Relaxed point defects in Ti6Al2N (I4/mmm)

Each is one defect in a periodic cell, named by the atoms that it adds and removes. Nearby atoms may have rearranged, and its site needn't be the most stable one. Unless it was free, the lattice is the bulk crystal's, which may come from another functional.

One interstitial H atom (Al8HN4Ti24), relaxed in r2SCAN with the lattice free:
37
Lattice="5.8216 5.8216 0 -5.8216 0 -8.021 -23.2866 0 -16.042" pbc="T T T"
Ti -24.716 1.43 -20.06
Ti -17.463 5.82 -18.107
Ti -20.373 2.909 -17.955
Ti -18.934 1.47 -16.058
Ti -21.812 1.47 -16.04
Ti -18.934 4.348 -16.04
Ti -15.991 4.348 -16.04
Ti -14.552 2.909 -14.143
Al -17.463 2.903 -14.045
Al -14.546 5.82 -14.045
Ti -11.641 5.82 -13.991
Ti -16.031 1.43 -12.039
Ti -13.088 1.446 -12.039
N -14.552 2.909 -12.039
Ti -13.073 4.388 -12.039
Ti -10.209 4.388 -12.039
H -11.641 5.82 -12.039
Ti -5.819 5.82 -10.155
Al -11.641 2.916 -10.033
Al -8.736 5.82 -10.033
Ti -8.73 2.909 -9.934
N -5.819 5.82 -8.059
Ti -10.169 1.47 -8.037
Ti -7.291 1.47 -8.019
Ti -7.291 4.348 -8.037
Ti -4.347 4.348 -8.037
N 0.002 5.82 -7.998
Ti -2.908 2.909 -6.122
Al -5.819 2.916 -6.024
Al -2.915 5.82 -6.024
Ti 0.002 5.82 -5.901
Ti -4.372 1.446 -4.018
N -2.908 2.909 -4.018
Ti -1.445 4.373 -4.018
Ti 1.45 4.373 -4.018
Al 0.002 2.903 -2.012
Al 2.919 5.82 -2.012

One N vacancy (Al12N5Ti36, net moment 2 μB), relaxed in r2SCAN:
53
Lattice="-5.845 0 7.9495 -5.845 0 -7.9495 2.9225 -8.7676 3.9747" pbc="T T T"
Ti -5.845 0 -5.884
Ti -4.398 -4.395 -3.972
N -2.923 -2.922 -3.975
Ti -7.29 -1.445 -3.968
Ti -4.398 -1.446 -3.966
Ti -5.839 -5.854 -2.095
Ti -5.847 0 -2.07
Al -2.923 -5.845 -1.986
Al -5.846 -2.926 -1.982
Al -8.768 0 -1.985
Al -2.921 0 -1.987
Ti -2.913 -2.922 -1.885
Ti -4.368 -7.323 0.007
Ti -1.476 -7.321 0.008
N -5.845 -5.855 0
N 0 -5.846 0
Ti -7.316 -4.382 -0.002
Ti -4.374 -4.382 0.002
Ti -1.476 -4.372 0.002
Ti -7.327 -1.476 0.003
Ti -4.363 -1.476 -0.003
Ti -10.247 -1.442 0.002
Ti -1.443 -1.442 -0.002
N -5.845 0 0
Ti -8.777 -2.922 1.885
Ti -2.916 -2.913 1.88
Al -8.767 -5.845 1.986
Al -2.923 -5.841 1.993
Al -5.844 -2.926 1.982
Al 0 -2.923 1.988
Al -8.769 0 1.987
Al -2.922 0 1.985
Ti -5.851 -5.854 2.095
Ti 0.009 -5.846 2.09
Ti -5.843 0 2.07
Ti -7.325 -7.326 3.977
Ti -4.405 -7.292 3.978
Ti -1.441 -7.292 3.972
Ti 1.479 -7.326 3.973
Ti -7.292 -4.395 3.972
Ti -4.394 -4.386 3.973
Ti -1.451 -4.386 3.976
N -2.923 -2.912 3.975
Ti -7.292 -1.446 3.966
Ti -4.4 -1.445 3.968
Ti -5.854 -5.846 5.859
Ti -5.845 0 5.884
Al -2.922 -5.841 5.957
Al -5.845 -2.923 5.961
Ti -2.929 -2.913 6.07
Ti -4.369 -7.321 7.941
Ti -1.477 -7.323 7.943
Ti -4.369 -4.372 7.947
